Relaxed point defects in NiO2 (P-3m1)

Each is one defect in a periodic cell, named by the atoms that it adds and removes. Nearby atoms may have rearranged, and its site needn't be the most stable one. Unless it was free, the lattice is the bulk crystal's, which may come from another functional.

Cu in place of one Ni atom (CuNi51O104, atomic moments summing to 0.9 μB), loosely relaxed in r2SCAN+rVV10:
156
Lattice="9.7016 7.2015 0 11.0875 -4.801 -4.3349 0 9.6021 -8.6697" pbc="T T T"
Cu 11.089 4.8 -12.997
O 11.065 6.427 -12.065
O 15.247 8.802 -12.058
O 16.624 11.199 -12.059
O 19.376 11.21 -12.07
O 13.867 6.403 -12.048
O 11.089 3.198 -9.619
O 13.863 3.197 -9.615
O 6.935 5.597 -9.617
O 9.705 5.598 -9.619
O 12.474 5.598 -9.62
O 15.245 5.6 -9.619
O 5.554 7.997 -9.619
O 8.321 7.998 -9.617
O 11.09 7.997 -9.619
O 13.861 7.997 -9.618
O 16.633 7.998 -9.617
O 19.404 7.999 -9.618
O 6.939 10.401 -9.618
O 9.707 10.399 -9.616
O 12.478 10.394 -9.619
O 15.249 10.397 -9.617
O 18.021 10.399 -9.619
O 8.324 12.8 -9.613
O 11.093 12.792 -9.614
O 13.867 12.795 -9.618
O 12.491 15.193 -9.602
Ni 9.704 2.398 -8.671
Ni 12.475 2.398 -8.671
Ni 5.55 4.795 -8.67
Ni 8.32 4.798 -8.67
Ni 11.09 4.798 -8.672
Ni 13.861 4.799 -8.672
Ni 16.631 4.8 -8.673
Ni 4.178 7.19 -8.663
Ni 6.937 7.197 -8.669
Ni 9.706 7.197 -8.67
Ni 12.476 7.198 -8.672
Ni 15.247 7.199 -8.671
Ni 18.019 7.2 -8.67
Ni 5.556 9.597 -8.671
Ni 8.322 9.599 -8.67
Ni 11.092 9.597 -8.671
Ni 13.864 9.597 -8.671
Ni 16.635 9.599 -8.671
Ni 4.163 12 -8.667
Ni 6.935 12 -8.67
Ni 9.708 11.997 -8.666
Ni 12.482 11.993 -8.669
Ni 8.315 14.395 -8.668
Ni 11.109 14.39 -8.65
Ni 2.793 9.59 -8.649
O 8.318 1.599 -7.723
O 11.089 1.599 -7.724
O 13.86 1.599 -7.723
O 6.936 3.997 -7.723
O 9.705 3.998 -7.724
O 12.475 3.999 -7.725
O 15.246 4.001 -7.724
O 2.792 6.384 -7.719
O 5.558 6.392 -7.718
O 8.322 6.397 -7.722
O 11.09 6.398 -7.723
O 13.861 6.399 -7.725
O 16.632 6.4 -7.725
O 19.405 6.401 -7.723
O 1.491 8.74 -7.66
O 4.183 8.794 -7.719
O 6.94 8.798 -7.723
O 9.706 8.798 -7.723
O 12.477 8.798 -7.724
O 15.249 8.799 -7.723
O 5.551 11.199 -7.724
O 8.319 11.198 -7.722
O 11.094 11.196 -7.722
O 13.867 11.195 -7.722
O 6.929 13.603 -7.726
O 9.704 13.595 -7.715
O 11.089 -1.598 -5.283
O 13.863 -1.605 -5.277
O 6.926 0.805 -5.281
O 9.7 0.804 -5.281
O 12.474 0.801 -5.282
O 15.243 0.8 -5.281
O 5.543 3.201 -5.28
O 8.315 3.202 -5.279
O 11.087 3.202 -5.281
O 13.854 3.202 -5.281
O 16.614 3.206 -5.283
O 19.307 3.259 -5.334
O 1.387 5.599 -5.283
O 4.16 5.6 -5.28
O 6.931 5.6 -5.28
O 9.701 5.602 -5.28
O 12.471 5.603 -5.281
O 15.236 5.607 -5.286
O 18.004 5.616 -5.283
O 5.546 7.999 -5.281
O 8.317 8 -5.28
O 11.087 8.002 -5.281
O 13.857 8.003 -5.281
O 6.931 10.401 -5.282
O 9.702 10.401 -5.282
O 12.474 10.401 -5.281
Ni 9.685 -2.39 -4.347
Ni 12.479 -2.395 -4.329
Ni 5.541 0.003 -4.334
Ni 8.311 0.007 -4.333
Ni 11.086 0.003 -4.336
Ni 13.859 0 -4.334
Ni 16.631 0 -4.337
Ni 4.157 2.401 -4.333
Ni 6.929 2.403 -4.332
Ni 9.701 2.403 -4.332
Ni 12.472 2.401 -4.334
Ni 15.238 2.402 -4.334
Ni 18.002 2.41 -4.349
Ni 0.001 4.8 -4.336
Ni 2.773 4.8 -4.335
Ni 5.544 4.801 -4.333
Ni 8.316 4.802 -4.332
Ni 11.087 4.803 -4.333
Ni 13.856 4.803 -4.335
Ni 16.617 4.811 -4.34
Ni 4.16 7.2 -4.332
Ni 6.931 7.201 -4.332
Ni 9.702 7.202 -4.333
Ni 12.472 7.203 -4.333
Ni 8.316 9.601 -4.334
Ni 11.087 9.602 -4.334
O 8.301 -3.192 -3.397
O 6.926 -0.794 -3.385
O 9.7 -0.79 -3.388
O 12.472 -0.798 -3.389
O 2.771 1.601 -3.385
O 5.543 1.603 -3.386
O 8.315 1.606 -3.385
O 11.087 1.602 -3.387
O 13.855 1.599 -3.386
O 1.387 4.001 -3.388
O 4.158 4.002 -3.386
O 6.93 4.003 -3.385
O 9.702 4.004 -3.385
O 12.472 4.002 -3.387
O 15.24 4.003 -3.386
O 5.546 6.401 -3.385
O 8.318 6.402 -3.385
O 11.087 6.403 -3.385
O 13.857 6.403 -3.386
O 6.928 8.804 -3.39
O 9.702 8.802 -3.386
O 6.929 5.598 -0.953
O 1.415 0.788 -0.923
O 4.168 0.8 -0.945
O 5.547 3.198 -0.947
O 9.729 5.577 -0.928

Fe in place of one Ni atom (FeNi23O48, charge -2, atomic moments summing to 2 μB), relaxed in r2SCAN+rVV10:
72
Lattice="-8.3156 -4.801 0 0 -9.6021 0 -5.5438 0 8.6697" pbc="T T T"
Ni -6.93 -11.996 0
Ni -5.543 -9.602 -0.001
Ni -5.547 -4.8 0
O -8.317 -12.773 0.95
O -4.157 -10.401 0.948
O -5.536 -8.004 0.948
O -6.923 -5.613 0.945
O -1.388 -5.589 0.95
O -2.778 -3.204 0.947
O -1.39 -0.811 0.946
O -6.927 -10.39 0.953
O -8.311 -8.014 0.955
O -2.782 -8.003 0.955
O -4.157 -5.603 0.951
O -5.531 -3.206 0.956
O -9.711 -13.598 3.38
O -8.323 -11.195 3.383
O -5.545 -11.204 3.387
O -9.703 -8.803 3.386
O -6.937 -8.797 3.383
O -4.161 -8.804 3.389
O -8.317 -6.402 3.384
O -5.552 -6.398 3.384
O -2.774 -6.403 3.386
O -6.932 -4.002 3.385
O -4.168 -3.995 3.384
O -2.783 -1.596 3.384
Ni -9.702 -12.002 4.332
Ni -6.931 -12.002 4.334
Ni -8.316 -9.601 4.334
Ni -5.545 -9.603 4.336
Ni -9.702 -7.201 4.333
Ni -6.931 -7.201 4.334
Ni -4.158 -7.201 4.335
Ni -8.316 -4.8 4.332
Ni -5.545 -4.801 4.334
Ni -2.773 -4.801 4.334
Ni -4.159 -2.4 4.336
Ni -2.773 0 4.334
O -11.078 -12.806 5.284
O -9.693 -10.407 5.284
O -6.93 -10.401 5.283
O -11.086 -8 5.282
O -8.309 -8.005 5.284
O -5.545 -8 5.283
O -9.7 -5.599 5.279
O -6.924 -5.605 5.285
O -4.158 -5.599 5.282
O -8.316 -3.198 5.28
O -5.538 -3.207 5.285
O -4.15 -0.804 5.288
O -12.472 -13.59 7.72
O -11.085 -11.197 7.719
O -8.331 -11.195 7.711
O -12.473 -8.812 7.718
O -9.706 -8.798 7.717
O -6.939 -8.789 7.723
O -11.08 -6.399 7.713
O -8.326 -6.397 7.718
O -5.551 -6.388 7.712
O -9.705 -4 7.72
O -6.935 -4.012 7.715
O -5.545 -1.628 7.717
Ni -9.703 -12.001 8.669
Ni -8.316 -9.601 8.667
Fe -5.545 -9.601 8.668
Ni -12.474 -7.206 8.669
Ni -9.702 -7.2 8.669
Ni -6.933 -7.195 8.669
Ni -8.319 -4.801 8.668
Ni -5.545 -4.8 8.669
Ni -6.932 -2.405 8.667

Fe in place of one Ni atom (FeNi23O48, charge -3, atomic moments summing to 2.9 μB), relaxed in r2SCAN+rVV10:
72
Lattice="-8.3156 -4.801 0 0 -9.6021 0 -5.5438 0 8.6697" pbc="T T T"
Ni -6.931 -11.996 0.001
Ni -1.388 -7.195 0.001
Ni -2.775 -4.801 0
O -5.536 -8.004 0.947
O -6.923 -5.613 0.945
O -2.775 -3.206 0.949
O -1.39 -0.815 0.948
O -8.315 -12.774 0.951
O -6.923 -10.392 0.955
O -4.154 -10.404 0.951
O -8.311 -8.014 0.955
O -2.78 -8.003 0.957
O -4.157 -5.602 0.952
O -1.385 -5.592 0.955
O -5.532 -3.204 0.956
O -9.709 -13.6 3.38
O -8.325 -11.194 3.383
O -5.549 -11.195 3.379
O -9.709 -8.8 3.382
O -6.931 -8.797 3.379
O -4.164 -8.801 3.384
O -8.315 -6.399 3.377
O -5.553 -6.399 3.384
O -2.782 -6.396 3.382
O -6.941 -3.996 3.383
O -4.167 -3.995 3.382
O -2.779 -1.602 3.384
Ni -9.7 -12.001 4.332
Ni -6.931 -12.002 4.334
Ni -8.316 -9.601 4.334
Ni -5.544 -9.601 4.335
Ni -2.773 -9.602 4.334
Ni -9.7 -7.202 4.333
Ni -6.931 -7.201 4.334
Ni -4.161 -7.2 4.334
Ni -8.317 -4.801 4.333
Ni -5.545 -4.801 4.334
Ni -2.773 -4.801 4.334
Ni -4.161 -2.401 4.336
O -11.082 -12.8 5.284
O -9.694 -10.408 5.285
O -6.92 -10.406 5.285
O -11.079 -8.006 5.286
O -8.308 -8.003 5.284
O -5.547 -8.003 5.291
O -9.697 -5.601 5.284
O -6.93 -5.605 5.288
O -4.152 -5.603 5.285
O -8.312 -3.207 5.289
O -5.536 -3.209 5.285
O -4.152 -0.802 5.288
O -12.473 -13.587 7.72
O -11.087 -11.196 7.717
O -8.33 -11.198 7.71
O -12.477 -8.809 7.713
O -9.706 -8.799 7.716
O -6.939 -8.788 7.723
O -11.082 -6.399 7.711
O -8.325 -6.397 7.719
O -5.551 -6.387 7.713
O -9.708 -3.998 7.717
O -6.94 -4.01 7.713
O -5.547 -1.628 7.715
Ni -9.703 -12.001 8.669
Ni -11.088 -9.602 8.668
Ni -8.315 -9.603 8.669
Fe -5.545 -9.602 8.669
Ni -12.475 -7.206 8.667
Ni -9.702 -7.2 8.669
Ni -11.091 -4.799 8.668
Ni -5.545 -4.8 8.669
Ni -6.931 -2.405 8.667

Fe in place of one Ni atom (FeNi51O104, atomic moments summing to 2 μB), loosely relaxed in r2SCAN+rVV10:
156
Lattice="9.7016 7.2015 0 11.0875 -4.801 -4.3349 0 9.6021 -8.6697" pbc="T T T"
O 13.864 6.404 -12.058
O 15.243 8.803 -12.057
O 16.623 11.201 -12.055
O 19.388 11.194 -12.06
O 11.1 6.41 -12.048
O 11.087 3.2 -9.618
O 13.859 3.2 -9.615
O 6.929 5.6 -9.617
O 9.701 5.6 -9.617
O 12.473 5.601 -9.616
O 15.245 5.601 -9.617
O 5.544 8 -9.616
O 8.315 7.999 -9.616
O 11.087 8.002 -9.615
O 13.858 8.001 -9.616
O 16.63 8.001 -9.616
O 19.403 8.001 -9.617
O 6.931 10.399 -9.618
O 9.701 10.4 -9.617
O 12.472 10.403 -9.615
O 15.244 10.402 -9.616
O 18.015 10.4 -9.616
O 8.313 12.797 -9.618
O 11.085 12.807 -9.614
O 13.858 12.803 -9.616
O 12.473 15.2 -9.616
Ni 9.701 2.4 -8.671
Ni 12.472 2.401 -8.67
Ni 5.543 4.801 -8.67
Ni 8.315 4.799 -8.67
Ni 11.087 4.8 -8.67
Ni 13.859 4.801 -8.67
Ni 16.631 4.801 -8.67
Ni 4.159 7.202 -8.669
Ni 6.929 7.2 -8.669
Ni 9.702 7.2 -8.67
Ni 12.473 7.201 -8.669
Ni 15.244 7.201 -8.669
Ni 18.017 7.202 -8.669
Ni 2.784 9.602 -8.673
Ni 5.545 9.601 -8.67
Ni 8.316 9.6 -8.67
Ni 11.086 9.602 -8.669
Ni 13.858 9.602 -8.67
Ni 16.63 9.602 -8.669
Ni 4.16 12.003 -8.67
Ni 6.928 11.999 -8.671
Ni 9.7 12 -8.671
Ni 12.471 12.005 -8.669
Ni 8.312 14.395 -8.665
Ni 11.081 14.408 -8.667
O 8.315 1.601 -7.723
O 11.087 1.601 -7.723
O 13.858 1.601 -7.723
O 6.928 4.001 -7.723
O 9.701 4.001 -7.724
O 12.473 4.001 -7.723
O 15.245 4.002 -7.723
O 2.768 6.405 -7.724
O 5.543 6.401 -7.722
O 8.315 6.4 -7.723
O 11.087 6.401 -7.723
O 13.858 6.402 -7.723
O 16.631 6.402 -7.723
O 19.403 6.402 -7.723
O 1.391 8.814 -7.715
O 4.162 8.802 -7.72
O 6.93 8.801 -7.723
O 9.701 8.801 -7.723
O 12.473 8.802 -7.723
O 15.244 8.802 -7.723
O 5.544 11.201 -7.723
O 8.315 11.2 -7.723
O 11.086 11.203 -7.723
O 13.857 11.204 -7.724
O 6.922 13.598 -7.723
O 9.702 13.597 -7.723
O 11.085 -1.594 -5.283
O 13.866 -1.594 -5.283
O 6.931 0.799 -5.281
O 9.702 0.8 -5.283
O 12.473 0.803 -5.282
O 15.244 0.802 -5.283
O 5.544 3.201 -5.282
O 8.315 3.201 -5.282
O 11.087 3.203 -5.282
O 13.857 3.202 -5.282
O 16.625 3.202 -5.285
O 19.396 3.19 -5.29
O 1.385 5.601 -5.282
O 4.157 5.601 -5.282
O 6.93 5.602 -5.282
O 9.701 5.603 -5.281
O 12.472 5.603 -5.281
O 15.245 5.602 -5.282
O 18.02 5.598 -5.281
O 5.543 8.002 -5.282
O 8.315 8.002 -5.281
O 11.087 8.002 -5.281
O 13.86 8.002 -5.282
O 6.93 10.402 -5.281
O 9.701 10.402 -5.281
O 12.473 10.402 -5.282
Ni 9.706 -2.405 -4.339
Ni 12.476 -2.392 -4.341
Ni 5.544 0.001 -4.335
Ni 8.317 -0.002 -4.336
Ni 11.088 0.003 -4.334
Ni 13.859 0.004 -4.335
Ni 16.628 -0.001 -4.335
Ni 4.158 2.401 -4.336
Ni 6.929 2.401 -4.335
Ni 9.701 2.401 -4.336
Ni 12.472 2.403 -4.335
Ni 15.242 2.402 -4.335
Ni 18.004 2.401 -4.332
Ni -0.001 4.801 -4.335
Ni 2.771 4.801 -4.336
Ni 5.544 4.802 -4.336
Ni 8.315 4.802 -4.335
Ni 11.086 4.803 -4.335
Ni 13.858 4.803 -4.336
Ni 16.629 4.801 -4.336
Ni 4.158 7.201 -4.334
Ni 6.929 7.202 -4.335
Ni 9.701 7.203 -4.334
Ni 12.473 7.203 -4.334
Ni 8.316 9.603 -4.335
Ni 11.087 9.603 -4.334
O 8.315 -3.198 -3.389
O 6.929 -0.8 -3.389
O 9.702 -0.804 -3.391
O 12.475 -0.794 -3.388
O 2.773 1.603 -3.389
O 5.544 1.601 -3.389
O 8.316 1.6 -3.39
O 11.087 1.603 -3.387
O 13.857 1.604 -3.387
O 1.385 4.002 -3.388
O 4.158 4.002 -3.389
O 6.929 4.001 -3.389
O 9.701 4.001 -3.39
O 12.473 4.003 -3.388
O 15.244 4.003 -3.389
O 5.544 6.402 -3.388
O 8.315 6.402 -3.389
O 11.087 6.403 -3.387
O 13.859 6.403 -3.388
O 6.929 8.803 -3.389
O 9.701 8.803 -3.386
O 4.165 0.802 -0.951
O 9.688 5.593 -0.959
O 1.4 0.809 -0.946
O 5.544 3.2 -0.948
O 6.924 5.599 -0.948
Fe -0.001 0 -0.001

Fe in place of one Ni atom (FeNi51O104, charge -1, atomic moments summing to 1 μB), relaxed in r2SCAN+rVV10:
156
Lattice="9.7016 7.2015 0 11.0875 -4.801 -4.3349 0 9.6021 -8.6697" pbc="T T T"
O 11.086 6.424 -12.061
O 13.869 6.403 -12.051
O 15.243 8.803 -12.056
O 16.622 11.2 -12.057
O 19.387 11.193 -12.061
O 11.087 3.199 -9.62
O 13.861 3.199 -9.617
O 6.929 5.6 -9.617
O 9.701 5.601 -9.619
O 12.473 5.601 -9.62
O 15.245 5.601 -9.618
O 5.547 8.001 -9.618
O 8.315 8 -9.616
O 11.087 8.002 -9.617
O 13.858 8.001 -9.618
O 16.63 8.001 -9.616
O 19.402 8.001 -9.617
O 6.932 10.399 -9.617
O 9.701 10.399 -9.616
O 12.473 10.399 -9.616
O 15.245 10.4 -9.616
O 18.014 10.4 -9.618
O 8.316 12.794 -9.617
O 11.088 12.79 -9.617
O 13.86 12.798 -9.617
O 12.486 15.198 -9.625
Ni 9.7 2.401 -8.673
Ni 12.474 2.401 -8.673
Ni 5.543 4.801 -8.669
Ni 8.315 4.8 -8.672
Ni 11.087 4.801 -8.675
Ni 13.859 4.801 -8.673
Ni 16.631 4.802 -8.671
Ni 4.159 7.201 -8.672
Ni 6.928 7.201 -8.669
Ni 9.701 7.202 -8.672
Ni 12.472 7.201 -8.673
Ni 15.244 7.201 -8.671
Ni 18.016 7.202 -8.669
Ni 2.775 9.6 -8.672
Ni 5.543 9.602 -8.67
Ni 8.315 9.602 -8.669
Ni 11.086 9.603 -8.669
Ni 13.858 9.602 -8.67
Ni 16.63 9.602 -8.67
Ni 4.159 12.002 -8.668
Ni 6.929 12.002 -8.67
Ni 9.701 12.002 -8.667
Ni 12.473 12.002 -8.669
Ni 8.314 14.401 -8.669
Ni 11.088 14.399 -8.67
O 8.315 1.601 -7.723
O 11.087 1.602 -7.725
O 13.859 1.601 -7.725
O 6.93 4.001 -7.723
O 9.702 4.001 -7.726
O 12.473 4.001 -7.726
O 15.244 4.002 -7.724
O 2.781 6.396 -7.722
O 5.546 6.399 -7.721
O 8.317 6.4 -7.724
O 11.087 6.4 -7.725
O 13.858 6.401 -7.725
O 16.63 6.402 -7.724
O 19.402 6.403 -7.722
O 1.401 8.79 -7.726
O 4.165 8.797 -7.721
O 6.931 8.8 -7.721
O 9.701 8.8 -7.722
O 12.473 8.8 -7.723
O 15.244 8.801 -7.723
O 5.544 11.2 -7.722
O 8.314 11.199 -7.721
O 11.089 11.2 -7.72
O 13.861 11.2 -7.722
O 6.92 13.599 -7.723
O 9.699 13.59 -7.714
O 11.089 -1.587 -5.291
O 13.868 -1.596 -5.283
O 6.927 0.803 -5.284
O 9.699 0.803 -5.285
O 12.474 0.804 -5.284
O 15.244 0.803 -5.284
O 5.544 3.202 -5.282
O 8.316 3.203 -5.282
O 11.087 3.203 -5.283
O 13.857 3.203 -5.284
O 16.623 3.206 -5.285
O 19.388 3.213 -5.279
O 1.386 5.6 -5.283
O 4.159 5.601 -5.282
O 6.931 5.602 -5.28
O 9.702 5.603 -5.28
O 12.472 5.603 -5.281
O 15.242 5.604 -5.284
O 18.007 5.607 -5.284
O 5.545 8.001 -5.281
O 8.316 8.002 -5.279
O 11.087 8.002 -5.279
O 13.858 8.002 -5.282
O 6.93 10.402 -5.281
O 9.702 10.401 -5.279
O 12.474 10.402 -5.282
Ni 9.701 -2.396 -4.335
Ni 12.474 -2.398 -4.337
Ni 5.544 0 -4.336
Ni 8.316 0.001 -4.336
Ni 11.087 0.001 -4.339
Ni 13.859 0.001 -4.336
Ni 16.629 0.001 -4.338
Ni 4.159 2.401 -4.336
Ni 6.93 2.401 -4.335
Ni 9.703 2.4 -4.336
Ni 12.473 2.401 -4.336
Ni 15.245 2.401 -4.335
Ni 18.013 2.403 -4.334
Ni 0 4.801 -4.335
Ni 2.772 4.801 -4.336
Ni 5.545 4.801 -4.334
Ni 8.317 4.801 -4.332
Ni 11.087 4.801 -4.333
Ni 13.86 4.802 -4.336
Ni 16.63 4.801 -4.333
Ni 4.158 7.201 -4.335
Ni 6.93 7.202 -4.332
Ni 9.702 7.202 -4.331
Ni 12.474 7.202 -4.332
Ni 8.315 9.602 -4.332
Ni 11.089 9.602 -4.332
O 8.303 -3.195 -3.38
O 6.928 -0.796 -3.389
O 9.7 -0.787 -3.388
O 12.473 -0.791 -3.389
O 2.774 1.603 -3.387
O 5.544 1.603 -3.389
O 8.315 1.604 -3.39
O 11.087 1.604 -3.389
O 13.856 1.604 -3.389
O 1.387 4.003 -3.388
O 4.158 4.002 -3.389
O 6.931 4.002 -3.387
O 9.702 4.001 -3.388
O 12.473 4.003 -3.389
O 15.241 4.002 -3.388
O 5.544 6.402 -3.387
O 8.316 6.402 -3.385
O 11.088 6.403 -3.385
O 13.86 6.403 -3.388
O 6.928 8.804 -3.388
O 9.701 8.804 -3.385
O 6.919 5.6 -0.955
O 1.401 0.81 -0.946
O 4.166 0.803 -0.949
O 5.545 3.2 -0.949
O 9.702 5.579 -0.945
Fe 0 0 -0.001

Fe in place of one Ni atom (FeNi51O104, charge +1, atomic moments summing to 2.9 μB), relaxed in r2SCAN+rVV10:
156
Lattice="9.7016 7.2015 0 11.0875 -4.801 -4.3349 0 9.6021 -8.6697" pbc="T T T"
O 11.086 6.392 -12.055
O 13.862 6.403 -12.063
O 15.244 8.802 -12.058
O 16.631 11.206 -12.057
O 19.41 11.208 -12.055
O 11.089 3.2 -9.618
O 13.859 3.2 -9.617
O 6.932 5.599 -9.616
O 9.704 5.599 -9.618
O 12.474 5.599 -9.618
O 15.246 5.601 -9.617
O 5.545 7.999 -9.615
O 8.317 7.998 -9.616
O 11.089 7.998 -9.618
O 13.861 8 -9.617
O 16.633 8.001 -9.617
O 19.404 8.002 -9.617
O 6.93 10.4 -9.616
O 9.703 10.398 -9.619
O 12.475 10.4 -9.617
O 15.248 10.401 -9.617
O 18.019 10.401 -9.617
O 8.316 12.803 -9.618
O 11.09 12.802 -9.617
O 13.862 12.801 -9.615
O 12.477 15.199 -9.611
Ni 9.703 2.399 -8.669
Ni 12.474 2.4 -8.669
Ni 5.548 4.797 -8.669
Ni 8.318 4.798 -8.669
Ni 11.089 4.799 -8.669
Ni 13.861 4.8 -8.67
Ni 16.631 4.801 -8.67
Ni 4.166 7.195 -8.666
Ni 6.933 7.197 -8.668
Ni 9.704 7.198 -8.669
Ni 12.476 7.199 -8.67
Ni 15.247 7.2 -8.67
Ni 18.018 7.202 -8.669
Ni 2.788 9.6 -8.67
Ni 5.548 9.599 -8.67
Ni 8.318 9.597 -8.67
Ni 11.09 9.597 -8.67
Ni 13.863 9.599 -8.671
Ni 16.634 9.6 -8.669
Ni 4.163 12.004 -8.672
Ni 6.931 11.998 -8.671
Ni 9.703 11.992 -8.673
Ni 12.477 11.997 -8.67
Ni 8.31 14.391 -8.671
Ni 11.096 14.389 -8.669
O 8.317 1.601 -7.722
O 11.088 1.6 -7.722
O 13.859 1.6 -7.723
O 6.932 4 -7.722
O 9.703 4 -7.722
O 12.475 4.001 -7.723
O 15.246 4.001 -7.723
O 2.771 6.399 -7.721
O 5.546 6.399 -7.72
O 8.318 6.4 -7.723
O 11.089 6.4 -7.723
O 13.861 6.401 -7.723
O 16.632 6.402 -7.723
O 19.404 6.402 -7.722
O 1.378 8.807 -7.719
O 4.158 8.803 -7.721
O 6.93 8.801 -7.723
O 9.703 8.8 -7.724
O 12.475 8.8 -7.725
O 15.247 8.802 -7.723
O 5.545 11.203 -7.725
O 8.317 11.2 -7.725
O 11.088 11.2 -7.725
O 13.86 11.201 -7.724
O 6.932 13.603 -7.724
O 9.701 13.598 -7.728
O 11.087 -1.595 -5.276
O 13.856 -1.6 -5.281
O 6.929 0.802 -5.281
O 9.701 0.803 -5.28
O 12.471 0.803 -5.28
O 15.243 0.8 -5.28
O 5.542 3.201 -5.281
O 8.314 3.203 -5.28
O 11.086 3.203 -5.281
O 13.858 3.202 -5.281
O 16.63 3.2 -5.284
O 19.411 3.196 -5.286
O 1.385 5.601 -5.283
O 4.156 5.601 -5.282
O 6.928 5.602 -5.281
O 9.699 5.603 -5.282
O 12.471 5.603 -5.282
O 15.243 5.604 -5.284
O 18.017 5.604 -5.283
O 5.543 8.002 -5.282
O 8.314 8.002 -5.282
O 11.085 8.003 -5.283
O 13.857 8.003 -5.282
O 6.93 10.403 -5.282
O 9.701 10.402 -5.282
O 12.471 10.402 -5.283
Ni 9.693 -2.385 -4.336
Ni 12.479 -2.388 -4.334
Ni 5.539 0.004 -4.336
Ni 8.312 0.006 -4.335
Ni 11.085 0.011 -4.332
Ni 13.857 0.005 -4.334
Ni 16.625 -0.001 -4.333
Ni 4.155 2.403 -4.336
Ni 6.926 2.404 -4.334
Ni 9.699 2.406 -4.334
Ni 12.47 2.406 -4.335
Ni 15.24 2.404 -4.335
Ni 18.001 2.403 -4.335
Ni 0 4.801 -4.335
Ni 2.77 4.801 -4.336
Ni 5.542 4.803 -4.335
Ni 8.313 4.804 -4.335
Ni 11.084 4.805 -4.335
Ni 13.855 4.806 -4.337
Ni 16.623 4.808 -4.339
Ni 4.157 7.202 -4.335
Ni 6.928 7.203 -4.335
Ni 9.7 7.204 -4.336
Ni 12.47 7.205 -4.336
Ni 8.315 9.603 -4.336
Ni 11.086 9.604 -4.336
O 8.311 -3.196 -3.394
O 6.926 -0.798 -3.39
O 9.699 -0.799 -3.387
O 12.473 -0.8 -3.387
O 2.769 1.602 -3.388
O 5.541 1.602 -3.388
O 8.313 1.603 -3.388
O 11.086 1.605 -3.386
O 13.858 1.603 -3.388
O 1.385 4.001 -3.388
O 4.156 4.002 -3.388
O 6.927 4.003 -3.387
O 9.7 4.005 -3.387
O 12.472 4.005 -3.388
O 15.243 4.005 -3.39
O 5.543 6.402 -3.387
O 8.315 6.404 -3.387
O 11.085 6.404 -3.387
O 13.857 6.404 -3.389
O 6.93 8.803 -3.388
O 9.7 8.803 -3.387
O 9.703 5.611 -0.95
O 1.378 0.795 -0.95
O 4.158 0.797 -0.948
O 5.544 3.201 -0.947
O 6.926 5.6 -0.942
Fe 0 0 0

As in place of one O atom (AsNi24O47, charge -1), loosely relaxed in r2SCAN+rVV10:
72
Lattice="-8.3156 -4.801 0 0 -9.6021 0 -5.5438 0 8.6697" pbc="T T T"
Ni -6.886 -11.979 0.029
Ni -1.436 -7.176 0.026
Ni -8.314 -4.857 0.031
O -6.899 -10.366 0.933
O -4.153 -10.398 0.913
O -8.316 -8.013 0.91
O -5.546 -8.003 0.914
O -2.825 -7.99 0.934
O -6.918 -5.655 0.933
O -4.167 -5.598 0.91
O -1.424 -5.563 0.932
O -5.497 -3.19 0.935
O -2.776 -3.2 0.916
O -1.401 -0.853 0.935
As -8.346 -12.797 1.698
O -9.655 -13.58 3.312
O -8.312 -11.245 3.327
O -6.953 -3.981 3.332
O -5.545 -11.205 3.401
O -9.704 -8.792 3.395
O -6.923 -8.788 3.39
O -4.176 -8.8 3.388
O -8.312 -6.397 3.39
O -5.531 -6.407 3.393
O -2.766 -6.4 3.398
O -4.142 -4.001 3.4
O -2.784 -1.609 3.391
Ni -11.083 -9.6 4.35
Ni -8.315 -9.587 4.33
Ni -5.547 -9.599 4.344
Ni -2.782 -9.607 4.32
Ni -9.704 -7.196 4.339
Ni -6.924 -7.197 4.34
Ni -4.156 -7.205 4.343
Ni -8.311 -4.812 4.347
Ni -5.532 -4.806 4.337
Ni -9.709 -11.996 4.351
Ni -6.919 -2.395 4.355
Ni -4.158 -2.402 4.35
O -11.08 -12.814 5.275
O -9.688 -10.406 5.284
O -6.941 -10.401 5.282
O -11.084 -7.999 5.295
O -8.314 -7.971 5.296
O -5.544 -8 5.291
O -9.705 -5.586 5.27
O -6.93 -5.594 5.284
O -4.139 -5.616 5.303
O -8.317 -3.202 5.287
O -5.553 -3.207 5.289
O -4.18 -0.806 5.301
O -10.987 -11.148 7.622
O -8.41 -6.348 7.625
O -5.544 -1.723 7.618
O -8.292 -11.193 7.682
O -12.47 -8.833 7.678
O -9.679 -8.791 7.68
O -11.114 -6.391 7.678
O -9.726 -3.989 7.682
O -6.933 -4.03 7.679
O -12.514 -13.582 7.795
O -6.888 -8.783 7.797
O -5.545 -6.452 7.79
Ni -9.687 -11.989 8.622
Ni -11.066 -9.598 8.621
Ni -12.48 -7.226 8.618
Ni -9.721 -7.188 8.619
Ni -8.339 -4.794 8.621
Ni -5.545 -4.809 8.647
Ni -6.925 -2.425 8.62
Ni -8.312 -9.602 8.653
Ni -11.095 -4.801 8.652
